Relaxed structures: Pm-3m ThRh3(110) on I4/mmm Pt2Si(112)

1 cell of ThRh3(110) on 1 of Pt2Si(112), with [001] along [11-1]; the film is strained by −0.4% and −3.8% in the plane and +2.1% along its normal. The learned potential PET-MAD placed the film on the substrate, for up to three pairs of terminations. DFT then relaxed up to 6 Å on each side of the interface, with the rest of the substrate held and the rest of the film rigid, and the same atoms of each slab alone.

The interface (12 Pt, 12 Rh, 6 Si and 4 Th atoms), relaxed in r2SCAN+rVV10:
34
Lattice="4.0764 0 0 0 5.569 0 0 0 35.84" pbc="T T F"
Si 2.414 2.789 6.94
Pt 0.376 1.43 7.053
Pt 0.377 4.143 7.056
Si 0.363 0.004 8.944
Pt 2.404 1.387 9.011
Pt 2.404 4.186 9.014
Pt 0.334 1.393 11.005
Si 2.37 2.785 10.998
Pt 0.334 4.177 11.004
Si 0.331 0 13.013
Pt 2.369 1.389 13.004
Pt 2.368 4.18 13.004
Pt 0.328 1.394 14.998
Si 2.366 2.784 15.024
Pt 0.327 4.173 14.998
Pt 2.364 1.393 16.983
Pt 2.364 4.174 16.982
Si 0.326 5.568 17.027
Rh 0.326 1.514 18.813
Rh 0.326 4.047 18.811
Rh 2.364 2.779 20.08
Th 2.365 5.563 20.131
Rh 0.326 1.38 21.611
Rh 0.326 4.178 21.61
Th 2.364 2.778 23.07
Rh 2.364 5.562 23.102
Rh 0.326 1.384 24.527
Rh 0.326 4.171 24.527
Rh 2.364 2.781 26.034
Th 2.364 5.566 26.016
Rh 0.328 1.403 27.532
Rh 0.327 4.151 27.528
Rh 2.366 5.561 28.846
Th 2.367 2.783 28.92

The strained slab of Pm-3m ThRh3(110) alone (12 Rh and 4 Th atoms), relaxed in r2SCAN+rVV10:
16
Lattice="4.0764 0 0 0 5.569 0 0 0 23.04" pbc="T T F"
Rh 0.322 1.451 6.498
Rh 0.322 4.09 6.5
Th 2.36 5.557 7.562
Rh 2.36 2.773 7.762
Rh 0.322 1.353 9.195
Rh 0.322 4.192 9.196
Rh 2.36 5.556 10.628
Th 2.36 2.772 10.659
Rh 0.322 1.378 12.098
Rh 0.322 4.165 12.098
Rh 2.36 2.775 13.605
Th 2.36 5.56 13.588
Rh 0.324 1.396 15.104
Rh 0.323 4.145 15.099
Rh 2.362 5.554 16.417
Th 2.364 2.777 16.491

The interface (12 Pt, 12 Rh, 6 Si and 4 Th atoms), relaxed in r2SCAN+rVV10:
34
Lattice="4.0764 0 0 0 5.569 0 0 0 35.84" pbc="T T F"
Si 2.414 2.789 6.881
Pt 0.376 1.43 6.995
Pt 0.377 4.143 6.998
Si 0.363 0.004 8.886
Pt 2.404 1.387 8.953
Pt 2.404 4.186 8.956
Pt 0.334 1.393 10.946
Si 2.37 2.785 10.939
Pt 0.334 4.177 10.946
Si 0.305 0 12.933
Pt 2.341 1.396 12.953
Pt 2.34 4.174 12.953
Pt 0.259 1.409 14.919
Pt 0.258 4.161 14.919
Si 2.3 2.785 15.086
Si 0.168 0.001 16.806
Pt 2.207 1.381 17.082
Pt 2.207 4.19 17.081
Rh 0.118 0.002 19.042
Th 0.151 2.786 18.989
Rh 2.158 1.381 20.462
Rh 2.158 4.193 20.463
Rh 0.122 2.787 21.893
Th 0.115 0.002 22.001
Rh 2.154 1.403 23.409
Rh 2.154 4.172 23.409
Rh 0.115 0.004 24.89
Th 0.115 2.786 24.894
Rh 2.153 1.355 26.309
Rh 2.152 4.217 26.309
Rh 0.115 2.789 27.712
Th 0.111 5.568 28.049
Rh 2.153 1.483 28.994
Rh 2.153 4.081 28.999

The strained slab of Pm-3m ThRh3(110) alone (12 Rh and 4 Th atoms), relaxed in r2SCAN+rVV10:
16
Lattice="4.0764 0 0 0 5.569 0 0 0 23.04" pbc="T T F"
Rh 0.081 0.008 6.622
Th 0.081 2.792 6.553
Rh 2.119 1.406 7.899
Rh 2.118 4.18 7.9
Rh 0.08 2.792 9.4
Th 0.08 0.007 9.461
Rh 2.118 1.409 10.921
Rh 2.118 4.176 10.92
Rh 0.08 0.011 12.383
Th 0.08 2.792 12.387
Rh 2.118 1.361 13.802
Rh 2.117 4.223 13.802
Rh 0.08 2.795 15.205
Th 0.076 0.005 15.542
Rh 2.118 1.49 16.487
Rh 2.118 4.087 16.492

The interface (12 Pt, 12 Rh, 6 Si and 4 Th atoms), relaxed in r2SCAN+rVV10:
34
Lattice="4.0764 0 0 0 5.569 0 0 0 35.84" pbc="T T F"
Si 2.414 2.789 6.558
Pt 0.376 1.43 6.671
Pt 0.377 4.143 6.674
Si 0.363 0.004 8.562
Pt 2.404 1.387 8.629
Pt 2.404 4.186 8.632
Pt 0.334 1.393 10.622
Si 2.37 2.785 10.615
Pt 0.334 4.177 10.622
Si 0.33 0 12.636
Pt 2.368 1.395 12.616
Pt 2.368 4.191 12.622
Pt 0.326 1.381 14.588
Si 2.364 2.803 14.626
Pt 0.326 4.167 14.659
Pt 2.363 1.298 16.46
Si 0.324 5.507 16.724
Pt 2.361 4.06 16.781
Rh 0.324 1.865 18.154
Th 2.361 0.092 19.424
Rh 2.362 2.938 19.372
Rh 0.323 1.565 20.884
Rh 0.323 4.341 20.914
Rh 2.361 0.199 22.367
Th 2.361 2.979 22.368
Rh 0.323 1.613 23.839
Rh 0.323 4.401 23.841
Th 2.363 0.234 25.272
Rh 2.36 3.01 25.34
Rh 0.324 4.34 26.681
Rh 0.321 1.629 26.807
Rh 2.361 0.162 28.105
Th 2.362 2.835 28.443
Rh 0.323 4.591 29.278

The strained slab of Pm-3m ThRh3(110) alone (12 Rh and 4 Th atoms), relaxed in r2SCAN+rVV10:
16
Lattice="4.0764 0 0 0 5.569 0 0 0 24" pbc="T T F"
Rh 0.315 1.826 6.547
Th 2.354 5.547 7.386
Rh 2.354 2.866 7.705
Rh 0.315 4.302 9.006
Rh 0.315 1.462 9.12
Rh 2.353 0.153 10.446
Th 2.353 2.954 10.572
Rh 0.315 1.592 12.007
Rh 0.315 4.38 12.009
Th 2.356 0.213 13.44
Rh 2.353 2.988 13.508
Rh 0.316 4.318 14.849
Rh 0.313 1.607 14.975
Rh 2.353 0.141 16.273
Th 2.355 2.814 16.611
Rh 0.316 4.569 17.446
